Relaxed structures: amorphous SiO2/HfO2 with an oxide layer of 50% Bi and 50% Ce

Each slab has the added oxide between SiO2 below and HfO2 above. Learned potentials melted, quenched and relaxed it. DFT then relaxed only its middle, for up to 12 steps.

A slab (Bi4Ce4Hf24O110Si24), relaxed in r2SCAN:
166
Lattice="10.5 0 0 0 10.5 0 0 0 30" pbc="T T F"
O 2.996 5.014 5.32
O 5.366 3.873 5.721
O 5.246 6.572 5.661
Si 4.455 5.193 6.023
O 0.257 4.085 6.285
O 7.318 8.254 6.255
Si 1.819 4.564 6.388
O 7.016 1.911 6.46
O 10.146 8.079 6.609
Si 5.887 7.631 6.746
O 3.101 0.407 6.841
O 2.465 3.141 6.909
Si 5.922 2.995 6.981
O 4.772 8.794 6.998
O 1.563 6.036 7.051
Si 8.675 8.676 7.093
O 8.685 10.321 7.142
O 2.119 8.527 7.427
Si 8.118 1.306 7.494
Si 0.922 7.451 7.49
Si 3.167 1.871 7.589
O 9.255 2.443 7.605
Si 3.418 9.474 7.574
O 4.739 2.2 7.737
Si 10.026 3.853 7.738
O 4.248 5.209 7.681
O 6.521 4.073 8.072
O 9.201 5.213 8.138
O 6.17 6.789 8.119
O 8.483 7.932 8.519
Si 5.619 5.339 8.591
O 7.323 1.287 8.908
O 0.644 3.569 8.892
O 2.486 1.594 9.045
Si 9.276 6.598 9.037
O 0.328 7.123 8.984
O 3.622 9.763 9.177
O 5.803 5.512 10.202
O 9.207 0.104 10.305
O 8.516 6.232 10.4
Si 7.714 0.748 10.466
Si 0.541 3.681 10.478
O 1.3 0.018 10.607
Si 2.255 1.358 10.57
O 9.468 3.681 10.773
O 1.306 5.013 10.932
Ce 2.747 8.629 10.927
O 1.288 2.471 11.233
Si 7.092 5.989 11.154
O 6.821 10.074 11.194
O 3.682 1.285 11.29
Si 10.364 10.066 11.319
O 4.707 8.525 11.399
O 7.676 2.032 11.528
O 0.136 8.508 11.574
Si 8.431 3.431 11.98
O 7.328 4.638 12.047
O 6.872 7.377 11.965
Si 6.128 8.848 12.072
Si 2.154 5.207 12.314
O 2.397 6.801 12.32
O 3.462 4.3 12.416
O 10.102 0.353 12.687
Bi 4.59 2.571 12.654
O 2.457 9.657 12.838
O 9.299 3.517 13.342
O 1.078 4.919 13.534
O 5.918 9.312 13.623
Ce 0.569 7.522 13.762
O 3.271 1.692 13.939
Si 2.677 0.176 14.067
Si 10.163 0.25 14.305
Si 10.177 4.492 14.33
O 9.464 5.937 14.579
O 1.228 0.476 14.742
O 9.833 9.215 14.796
O 9.109 1.278 14.867
Si 5.07 8.99 15.027
O 4.676 7.441 15.077
O 1.819 7.547 15.131
O 3.746 9.97 15.077
O 10.434 4 15.834
O 7.998 7.414 16.41
O 5.853 9.321 16.411
O 7.901 3.848 16.549
Bi 3.528 6.224 16.451
O 5.587 5.566 16.596
Bi 9.182 2.054 16.844
Hf 8.953 5.59 16.799
Hf 9.456 8.9 16.859
Bi 3.249 1.253 17.075
O 5.273 1.898 17.149
O 10.451 7.014 17.179
O 8.131 10.344 17.156
Hf 6.229 7.36 17.425
O 0.424 10.153 17.429
O 4.148 7.561 17.922
Hf 6.378 0.204 18.13
Ce 6.155 3.862 18.062
O 7.499 1.94 18.424
O 7.451 5.869 18.393
O 4.158 0.166 18.624
O 2.359 2.359 18.66
O 4.312 4.673 18.658
O 9.793 4.924 18.695
O 9.388 8.572 19.022
O 6.418 8.706 18.957
O 10.125 1.7 19.219
Hf 0.411 6.832 19.152
O 1.774 5.377 19.372
O 1.604 8.376 19.434
Hf 0.401 10.182 19.44
Hf 0.731 3.482 19.533
O 7.148 0.214 20.145
Ce 3.726 8.746 20.054
O 7.283 3.638 20.231
Hf 8.368 1.873 20.379
Hf 3.474 4.928 20.45
Hf 8.313 5.349 20.439
O 1.981 0.189 20.464
Hf 3.351 1.633 20.498
Hf 7.957 8.808 20.501
O 7.29 6.972 20.828
O 2.05 3.335 20.943
O 4.592 3.268 20.912
O 9.76 3.51 20.949
O 9.942 6.671 20.874
O 4.249 6.791 20.866
O 9.551 10.34 20.945
O 4.568 0.001 21.014
O 3.305 1.658 22.589
O 8.556 1.658 22.578
O 3.306 5.136 22.587
O 8.557 5.135 22.579
O 3.319 8.646 22.584
O 8.57 8.646 22.574
O 0.586 1.649 22.784
O 5.834 1.648 22.783
O 0.587 5.142 22.785
O 5.835 5.142 22.783
O 0.597 8.645 22.775
O 5.845 8.646 22.771
Hf 4.718 3.396 23.075
Hf 9.97 3.394 23.068
Hf 4.73 6.894 23.065
Hf 9.983 6.893 23.061
Hf 4.73 10.396 23.067
Hf 9.982 10.395 23.059
Hf 2.06 1.646 24.175
Hf 7.313 1.647 24.167
Hf 2.062 5.141 24.174
Hf 7.313 5.141 24.167
Hf 2.068 8.644 24.168
Hf 7.32 8.645 24.159
O 8.607 3.396 24.547
O 3.364 6.894 24.538
O 8.614 6.894 24.53
O 3.364 10.397 24.539
O 8.615 10.398 24.528
O 0.912 3.394 24.597
O 3.356 3.397 24.556
O 6.165 3.396 24.596
O 0.923 6.898 24.592
O 6.175 6.899 24.588
O 0.922 10.392 24.591
O 6.176 10.393 24.589

A slab (Bi4Ce4Hf24O110Si24), relaxed in r2SCAN:
166
Lattice="10.5 0 0 0 10.5 0 0 0 30" pbc="T T F"
O 10.183 8.895 5.388
O 0.717 1.18 5.612
O 10.373 3.712 5.737
O 9.416 6.224 5.66
O 7.665 4.291 6.009
O 4.187 0.811 6.106
Si 0.645 10.102 6.084
O 5.076 3.48 6.152
Si 9.2 7.764 6.154
O 7.568 8.087 6.208
O 2.205 9.547 6.239
O 2.51 2.918 6.288
Si 9.216 4.729 6.313
Si 0.905 2.618 6.414
O 4.89 8.663 6.562
Si 3.995 2.358 6.68
O 5.842 6.102 6.719
Si 6.223 4.49 6.757
Si 3.746 9.859 6.78
Si 6.169 7.696 7.017
O 10.27 10.38 7.417
O 9.73 7.758 7.689
O 9.373 4.705 7.943
O 0.59 2.769 8.034
O 4.166 2.169 8.301
O 6.368 3.982 8.285
Si 9.988 9.17 8.431
O 3.679 10.112 8.4
O 6.127 0.39 8.582
O 6.428 7.874 8.641
Si 10.389 3.931 8.956
Si 4.596 0.791 9.063
O 0.977 9.071 9.051
O 8.571 9.499 9.108
Si 7.407 0.051 9.618
Si 7.371 4.221 9.605
O 1.058 4.76 9.579
O 4.97 5.878 9.774
O 7.534 5.838 9.885
Si 6.264 6.867 9.918
O 8.997 3.716 9.962
O 8 1.475 10.052
O 2.346 6.981 10.202
Si 1.681 8.474 10.408
O 4.387 0.923 10.627
O 6.18 3.719 10.693
Si 1.966 5.47 10.691
O 3.23 4.45 10.9
Si 4.853 4.697 10.895
O 6.869 9.806 10.939
O 2.736 9.433 11.184
O 5.997 7.425 11.449
O 0.457 8.21 11.48
Si 3.733 0.101 11.88
O 10.076 0.508 11.887
Bi 8.719 2.025 11.968
O 0.929 5.617 11.951
O 5.104 5.181 12.437
Si 6.622 10.091 12.514
Si 0.338 7.002 12.574
O 2.786 1.094 12.689
O 5.002 9.955 12.681
Si 5.456 6.716 12.834
O 7.114 1.061 12.95
O 9.303 6.971 13.073
O 7.53 9.022 13.363
Ce 0.966 10.405 13.395
O 4.115 7.274 13.532
O 1.356 7.368 13.761
O 6.729 6.64 13.86
Si 8.071 7.633 13.964
O 2.796 9.46 14.275
Si 2.829 7.883 14.361
O 0.301 1.353 14.643
Bi 4.32 3.176 14.551
O 2.762 4.38 15.083
O 10.444 9.332 15.314
O 8.464 7.49 15.51
Bi 0.153 3.849 15.791
O 5.244 4.608 15.89
O 2.696 7.326 15.866
O 5.928 10.101 16.069
O 4.053 1.931 16.24
O 9.325 2.351 16.539
Ce 6.912 5.999 16.524
Hf 10.452 0.573 16.556
Hf 3.471 5.606 16.68
Ce 0.175 7.724 16.704
Bi 7.244 1.787 16.788
O 1.419 2.202 16.804
O 8.808 5.03 16.786
O 1.25 5.382 16.937
O 5.1 7.033 16.903
O 8.558 0.029 17.072
Si 2.941 2.325 17.339
O 1.415 9.683 17.322
Ce 5.021 9.411 17.527
O 3.133 3.822 17.969
O 7.239 3.305 18.405
O 9.754 8.522 18.437
O 3.162 1.286 18.607
O 2.981 6.309 18.617
O 6.697 0.83 18.696
O 7.161 6.073 18.68
O 10.382 3.566 18.762
O 10.428 0.701 18.859
O 10.303 6.115 18.882
O 6.686 8.734 18.896
Hf 8.657 4.666 19.029
Hf 1.474 4.88 19.059
Hf 8.35 10.024 19.099
Hf 1.815 10.175 19.225
O 3.622 9.08 19.285
Hf 10.36 2.192 20.303
Hf 6.746 2.256 20.252
O 5.13 3.474 20.294
Hf 6.912 7.283 20.277
Hf 3.2 7.375 20.301
Hf 10.174 7.485 20.348
O 1.374 8.587 20.332
Hf 3.576 2.339 20.446
O 1.749 3.358 20.386
O 8.581 3.339 20.574
O 8.53 8.62 20.636
O 8.539 0.838 20.698
O 5.039 6.641 20.732
O 1.595 0.882 20.841
O 8.562 6.046 20.785
O 1.571 6.087 20.791
O 5.048 0.962 20.851
O 6.814 7.311 22.45
O 3.311 2.065 22.454
O 6.81 2.062 22.454
O 10.316 2.067 22.455
O 3.309 7.314 22.452
O 10.321 7.317 22.453
O 6.81 4.785 22.647
O 10.311 4.787 22.647
O 6.811 10.035 22.648
O 3.307 4.787 22.65
O 3.312 10.037 22.653
O 10.313 10.037 22.652
Hf 8.56 0.649 22.939
Hf 1.562 0.652 22.94
Hf 5.06 0.651 22.939
Hf 1.56 5.904 22.936
Hf 5.058 5.899 22.932
Hf 8.559 5.899 22.934
Hf 3.307 3.314 24.039
Hf 6.807 3.313 24.039
Hf 10.31 3.316 24.039
Hf 3.311 8.563 24.039
Hf 6.811 8.561 24.037
Hf 10.314 8.565 24.041
O 1.56 2.023 24.412
O 5.059 2.018 24.412
O 8.556 2.018 24.41
O 1.561 7.271 24.413
O 5.062 7.266 24.406
O 8.561 7.268 24.406
O 1.556 4.465 24.465
O 5.059 4.459 24.46
O 8.559 4.46 24.461
O 1.563 9.713 24.469
O 5.063 9.708 24.464
O 8.559 9.709 24.465

A slab (Bi4Ce4Hf24O110Si24), relaxed in r2SCAN:
166
Lattice="10.5 0 0 0 10.5 0 0 0 30" pbc="T T F"
O 1.71 0.561 5.385
O 2.025 3.406 5.512
O 8.828 3.955 5.823
O 2.77 6.049 5.775
O 9.518 6.581 5.765
O 4.935 7.755 5.888
O 2.35 8.626 5.893
O 10.242 9.147 5.859
Si 1.447 2 6.106
O 10.325 1.927 6.229
Si 1.227 9.735 6.228
O 7.623 1.511 6.333
Si 3.375 7.465 6.343
O 7.717 8.217 6.439
Si 2.111 4.739 6.489
Si 9.323 7.994 6.547
Si 8.882 2.516 6.6
Si 9.522 5.212 6.607
Si 6.15 8.318 6.859
O 0.576 4.932 6.987
O 5.924 9.937 6.952
Si 6.875 0.625 7.5
O 2.175 1.933 7.563
O 3.033 4.495 7.784
O 1.116 10.161 7.818
O 8.635 5.38 7.975
O 3.365 7.484 7.968
O 9.944 7.774 8.053
O 8.842 2.826 8.198
O 5.944 7.46 8.239
O 8.086 10.448 8.345
O 5.98 1.523 8.492
Si 1.67 0.915 8.715
Si 8.258 4.146 8.95
Si 4.543 7.228 9.058
O 6.67 3.954 9.173
Si 2.783 4.824 9.381
O 3.138 0.814 9.518
O 4.033 5.82 9.749
Si 10.09 8.15 9.678
O 0.594 1.368 9.824
Si 6.463 2.363 9.767
O 1.25 5.267 9.853
Si 8.042 10.434 9.961
O 4.45 8.407 10.131
O 2.951 3.411 10.184
O 9.34 9.498 10.234
O 9.237 4.242 10.257
O 9.433 6.796 10.281
O 7.77 1.549 10.395
Si 3.648 1.985 10.516
O 1.053 8.161 10.461
O 6.727 9.718 10.501
Si 10.281 5.469 10.649
O 5.212 2.279 10.77
Si 5.544 8.89 11.226
Bi 0.707 2.509 11.612
O 6.144 7.599 11.921
O 2.984 1.562 11.961
Si 1.284 8.286 12.111
O 4.721 9.986 12.107
O 10.406 5.397 12.235
O 2.049 9.695 12.31
Si 3.341 0.07 12.694
O 10.33 8.262 12.819
O 2.199 7.156 12.897
O 10.449 1.302 13.037
Hf 9.582 6.653 13.718
O 7.86 5.596 13.792
Bi 6.024 6.724 13.871
O 3.51 0.354 14.221
O 7.58 8.202 14.204
O 3.143 4.999 14.257
Si 2.145 6.286 14.326
O 0.57 5.901 14.72
Hf 0.142 0.877 14.969
O 5.644 4.484 15.023
Bi 7.531 3.683 15.157
O 8.837 10.391 15.302
O 1.649 2.093 15.547
Si 8.236 8.885 15.51
O 2.695 7.023 15.711
O 9.526 7.853 15.65
O 1.28 9.951 15.801
Hf 3.151 0.639 16.147
Hf 4.059 5.274 16.098
O 5.319 6.857 16.318
O 9.7 1.99 16.367
O 4.362 2.218 16.42
O 8.242 4.833 16.709
O 7.346 9.22 16.814
O 4.302 9.714 16.842
O 6.915 2.254 17.029
Bi 0.691 8.14 16.994
Hf 8.406 0.632 17.377
O 2.585 4.564 17.441
Si 5.408 2.742 17.516
Ce 1.112 2.942 17.509
O 5.208 4.36 17.723
Ce 5.359 8.304 17.828
O 2.374 1.196 18.036
O 9.889 9.652 17.999
O 9.839 6.63 18.508
Hf 8.333 5.148 18.601
O 7.007 6.705 18.804
O 3.502 6.964 18.825
O 7.209 0.327 18.927
O 9.956 1.453 18.89
O 10.204 4.178 18.931
O 5.023 2.247 19.052
Ce 3.564 4.789 19.562
O 3.326 9.727 19.587
O 2.147 3.081 19.813
O 7.802 3.352 19.797
Hf 3.18 1.147 19.963
Hf 10.174 10.097 19.974
O 1.065 8.533 20.135
Hf 6.735 1.63 20.301
O 5.353 8.332 20.323
Hf 10.409 6.914 20.375
Ce 10.043 2.841 20.516
Hf 3.273 8.008 20.465
O 8.881 8.57 20.503
Hf 7.15 7.555 20.569
O 1.301 0.67 20.856
O 4.899 5.661 20.911
O 1.639 5.948 20.861
O 8.576 5.906 20.877
O 5.015 0.792 21
O 8.662 0.842 20.986
O 10.286 7.148 22.547
O 3.287 1.898 22.557
O 6.787 1.905 22.562
O 10.281 1.902 22.551
O 3.295 7.146 22.552
O 6.802 7.153 22.556
O 10.291 4.619 22.748
O 3.294 9.871 22.744
O 10.289 9.874 22.741
O 3.292 4.619 22.753
O 6.791 4.625 22.759
O 6.792 9.875 22.751
Hf 1.54 0.486 23.03
Hf 5.042 0.489 23.043
Hf 8.54 0.493 23.036
Hf 1.541 5.732 23.034
Hf 5.042 5.737 23.041
Hf 8.544 5.741 23.038
Hf 3.288 3.148 24.144
Hf 10.287 3.149 24.14
Hf 6.789 3.155 24.149
Hf 3.293 8.4 24.135
Hf 6.797 8.403 24.141
Hf 10.292 8.402 24.131
O 1.532 1.852 24.505
O 5.035 1.855 24.518
O 8.54 1.86 24.514
O 1.541 7.105 24.5
O 5.047 7.106 24.511
O 8.552 7.109 24.513
O 1.539 4.296 24.568
O 5.036 4.298 24.573
O 8.541 4.303 24.569
O 1.543 9.546 24.555
O 5.042 9.546 24.565
O 8.545 9.553 24.562

A slab (Bi4Ce4Hf24O110Si24), relaxed in r2SCAN:
166
Lattice="10.5 0 0 0 10.5 0 0 0 30" pbc="T T F"
O 8.546 9.016 5.358
O 9.991 1.163 5.555
O 8.214 6.169 5.587
O 1.482 3.083 5.983
O 9.409 3.753 6
Si 7.879 7.685 6.121
Si 9.007 10.452 6.109
O 6.736 4.058 6.184
O 7.59 0.715 6.326
Si 10.462 2.546 6.344
O 2.165 5.665 6.267
O 6.249 7.796 6.277
Si 8.198 4.75 6.43
O 4.088 3.887 6.604
O 3.49 7.952 6.57
Si 2.477 4.132 6.751
O 5.176 10.099 6.792
Si 4.969 8.501 7.014
Si 5.566 3.624 7.232
Si 2.273 7.023 7.165
O 0.841 7.789 7.214
Si 6.334 0.602 7.344
O 9.816 9.944 7.434
O 5.664 2.043 7.545
O 8.616 7.689 7.559
O 10.492 2.224 7.926
Si 10.016 8.405 7.935
O 8.33 4.993 8.047
O 2.137 4.033 8.336
O 5.89 4.426 8.631
O 4.992 8.235 8.603
O 6.987 0.029 8.709
O 2.608 6.528 8.69
Si 7.31 4.896 9.311
O 1.143 0.514 9.434
Si 0.046 1.698 9.456
Si 2.531 5.119 9.463
O 10.492 8.544 9.484
O 2.654 9.046 9.502
Si 4.169 8.685 9.9
Si 1.202 9.538 10.016
O 9.19 1.149 10.118
O 3.903 4.735 10.217
O 7.255 6.274 10.225
Si 6.459 0.093 10.258
O 7.703 3.717 10.335
O 6.187 1.643 10.541
O 0.622 2.751 10.541
O 4.994 9.922 10.489
O 1.408 5.155 10.658
O 4.022 7.526 11.021
O 7.459 9.946 11.345
Si 6.823 2.839 11.382
Si 1.22 3.784 11.595
O 1.083 9.437 11.635
Si 4.075 4.237 11.755
Si 7.43 6.583 11.839
O 5.486 3.526 12.023
Bi 9.017 0.528 12.149
O 2.747 3.357 12.061
O 8.765 7.444 12.255
Bi 1.568 7.462 12.262
O 7.584 5.151 12.546
Si 4.507 7.115 12.534
O 6.113 7.321 12.518
O 7.737 2.306 12.626
O 4.104 5.55 12.703
O 0.347 4.043 12.902
O 3.403 7.849 13.501
Si 9.236 7.723 13.825
O 0.388 7.503 13.964
O 8.895 9.253 14.212
Ce 7.619 4.229 14.415
O 1.413 1.216 14.638
O 8.577 6.557 14.756
Ce 0.803 3.332 14.992
O 2.701 4.08 15.08
O 9.225 3.346 15.379
O 5.964 4.686 15.526
Si 2.214 0.843 15.999
O 3.81 1.313 15.951
Ce 2.19 7.561 16.151
Bi 9.274 10.217 16.284
Ce 4.184 4.159 16.549
O 3.719 6.246 16.512
O 10.494 8.496 16.498
O 2.194 9.809 16.487
O 6.091 2.115 16.919
O 0.903 5.965 16.902
Si 4.996 0.905 17.015
O 1.471 1.981 16.973
Bi 9.118 6.907 16.96
O 7.951 8.857 17.1
O 5.444 9.875 17.089
O 10.047 0.154 18.507
O 4.477 1.297 18.528
O 2.454 4.024 18.702
O 10.404 3.997 18.726
O 5.078 4.162 18.704
O 2.355 7.627 18.678
Hf 6.463 9.04 18.664
O 5.195 7.351 18.763
O 7.265 0.52 18.924
O 7.582 4.046 18.897
O 7.668 7.217 18.881
O 10.338 7.471 18.882
Hf 1.144 2.322 18.998
Hf 1.058 5.697 19.033
O 2.089 0.474 19.099
Hf 6.324 2.364 19.096
Hf 0.992 9.258 19.187
Hf 6.316 5.725 19.359
O 4.842 9.441 20.064
Hf 3.745 7.584 20.232
Hf 8.848 0.426 20.256
Hf 3.691 0.581 20.323
Hf 9.04 3.919 20.318
O 10.113 2.099 20.351
Hf 3.72 4.032 20.356
Hf 8.997 7.469 20.432
O 4.937 2.344 20.639
O 10.133 5.678 20.556
O 2.342 2.393 20.742
O 2.355 5.792 20.676
O 4.862 5.77 20.721
O 7.598 9.14 20.659
O 10.146 9.27 20.673
O 7.644 2.252 20.776
O 2.378 9.166 20.802
O 7.626 5.726 20.888
O 3.504 0.496 22.45
O 8.756 0.498 22.459
O 3.503 4 22.452
O 8.753 4.001 22.459
O 3.505 7.498 22.45
O 8.756 7.497 22.457
O 0.977 0.503 22.65
O 6.229 0.505 22.649
O 0.975 4.002 22.647
O 6.228 4.004 22.65
O 0.978 7.502 22.649
O 6.229 7.504 22.651
Hf 2.091 2.253 22.934
Hf 7.343 2.254 22.942
Hf 2.092 5.752 22.935
Hf 7.343 5.753 22.944
Hf 2.093 9.252 22.935
Hf 7.344 9.254 22.942
Hf 4.756 0.501 24.035
Hf 10.008 0.502 24.042
Hf 4.756 4.002 24.036
Hf 10.008 4.002 24.041
Hf 4.756 7.502 24.037
Hf 10.008 7.502 24.041
O 3.461 2.251 24.405
O 8.713 2.254 24.415
O 3.463 5.754 24.407
O 8.713 5.754 24.417
O 8.714 9.25 24.416
O 3.463 9.25 24.408
O 0.654 2.253 24.463
O 5.902 2.253 24.463
O 0.656 5.751 24.461
O 5.903 5.752 24.464
O 0.655 9.253 24.462
O 5.903 9.255 24.463

A slab (Bi4Ce4Hf24O110Si24), relaxed in r2SCAN:
166
Lattice="10.5 0 0 0 10.5 0 0 0 30" pbc="T T F"
O 1.194 2.421 5.351
O 9.444 0.815 5.71
O 1.853 4.984 5.733
O 3.773 2.955 5.776
O 1.628 7.661 5.828
O 5.391 8.342 5.985
O 7.312 9.922 6.009
O 5.031 0.62 6.125
Si 2.246 3.444 6.068
O 3.962 6.274 6.055
O 1.341 10.381 6.129
Si 0.433 1.247 6.172
O 9.752 8.802 6.299
Si 2.404 6.354 6.423
O 6.418 5.698 6.556
Si 0.856 8.887 6.567
Si 5.823 9.786 6.598
Si 8.786 10.09 6.562
Si 4.861 2.137 6.683
O 6.269 3.005 6.695
Si 5.295 6.881 6.698
Si 6.443 4.4 7.548
O 0.125 1.775 7.676
O 2.088 3.343 7.667
O 2.34 6.485 8.053
O 4.353 1.982 8.234
O 1.108 8.76 8.164
O 5.719 9.681 8.227
O 8.699 10.322 8.177
O 5.27 7.155 8.3
O 5.158 4.375 8.543
O 7.704 4.504 8.579
Si 0.986 2.712 8.656
Si 1.553 7.498 9.066
Si 5.941 8.342 9.156
O 0.121 3.906 9.303
O 7.544 8.261 9.341
Si 4.828 3.037 9.382
O 0.22 6.631 9.431
Si 8.421 9.61 9.588
O 1.296 1.817 10.011
O 6.274 2.758 10.07
Si 7.595 3.724 10.071
Si 0.541 5.233 10.138
O 2.268 8.161 10.329
O 9.689 9.105 10.445
O 3.746 3.218 10.529
O 2.119 5.202 10.477
O 7.653 0.169 10.577
O 5.291 8.423 10.609
O 8.648 2.61 10.71
O 7.633 4.974 11.086
Ce 1.23 9.872 11.111
Si 3.16 4.416 11.465
O 10.252 5.108 11.526
Si 8.259 1.284 11.645
O 4.312 5.369 11.999
O 9.682 0.568 12.112
Bi 0.681 2.605 12.079
Si 8.764 5.393 12.189
Si 5.308 8.8 12.179
O 4.034 9.836 12.329
O 2.206 1.046 12.412
O 8.649 6.981 12.441
Hf 8.944 8.883 12.623
O 2.304 3.78 12.659
O 0.478 8.831 12.702
O 6.743 9.324 12.734
O 7.503 1.552 13.03
O 4.884 7.586 13.14
Si 3.527 0.587 13.284
O 8.829 4.374 13.41
Si 4.712 5.992 13.466
O 4.816 1.403 13.713
O 6.063 5.315 13.95
O 3.485 5.944 14.522
O 2.779 0.014 14.618
Bi 2.267 7.661 14.555
O 8.711 9.079 14.605
Ce 6.549 0.341 14.784
Ce 7.509 4.29 15.156
O 8.604 6.443 15.435
Si 8.348 8.014 15.796
O 0.921 6.985 15.933
Si 3.365 10.324 16.146
O 4.935 0.127 16.175
O 9.545 4.054 16.272
O 6.854 8.338 16.342
O 3.109 8.701 16.326
O 7.408 1.211 16.482
Bi 0.748 2.773 16.472
O 6.612 4.529 16.892
Hf 10.068 5.921 16.922
O 2.482 0.73 17.133
O 1.428 4.56 17.215
O 9.165 8.14 17.21
Bi 1.903 8.141 18.211
O 8.471 6.009 18.382
Hf 7.269 7.927 18.359
Hf 7.039 1.219 18.506
O 0.444 2.252 18.467
O 8.229 2.892 18.579
O 5.704 2.728 18.757
O 0.458 6.212 18.782
O 5.997 6.42 18.83
O 6.312 9.739 18.798
O 0.602 9.9 18.787
Hf 7.054 4.537 18.895
O 2.859 2.857 19.007
O 3.132 6.462 19.109
Hf 2.031 0.905 19.163
Hf 2.014 4.73 19.236
O 3.268 9.527 19.174
O 8.578 0.636 19.761
O 8.556 8.123 19.984
Ce 9.615 2.709 20.215
Hf 9.662 6.346 20.304
Hf 9.906 9.692 20.335
Hf 4.865 9.915 20.334
Hf 4.445 2.788 20.352
Hf 4.682 6.218 20.368
O 8.517 4.643 20.486
O 3.47 1.011 20.606
O 5.904 4.541 20.705
O 0.636 4.554 20.731
O 3.436 4.573 20.707
O 0.632 0.97 20.824
O 5.979 1.098 20.762
O 0.519 7.977 20.847
O 5.517 8.05 20.858
O 4.696 2.789 22.47
O 9.946 2.79 22.468
O 4.695 6.292 22.469
O 9.945 6.292 22.467
O 4.695 9.79 22.467
O 9.945 9.792 22.467
O 1.974 2.783 22.665
O 7.224 2.785 22.665
O 1.974 6.282 22.664
O 7.224 6.282 22.666
O 1.974 9.783 22.664
O 7.223 9.783 22.664
Hf 0.86 1.033 22.953
Hf 6.11 1.033 22.952
Hf 0.861 4.533 22.952
Hf 6.111 4.535 22.954
Hf 0.861 8.034 22.951
Hf 6.111 8.033 22.953
Hf 3.446 2.782 24.054
Hf 8.697 2.784 24.054
Hf 3.446 6.283 24.053
Hf 8.697 6.283 24.052
Hf 3.447 9.782 24.052
Hf 8.697 9.783 24.053
O 4.742 1.035 24.425
O 9.992 1.038 24.426
O 4.742 4.537 24.425
O 9.992 4.539 24.423
O 4.742 8.038 24.426
O 9.992 8.038 24.423
O 2.302 1.032 24.478
O 7.552 1.033 24.477
O 2.301 4.532 24.479
O 7.551 4.533 24.481
O 2.301 8.032 24.477
O 7.552 8.033 24.478
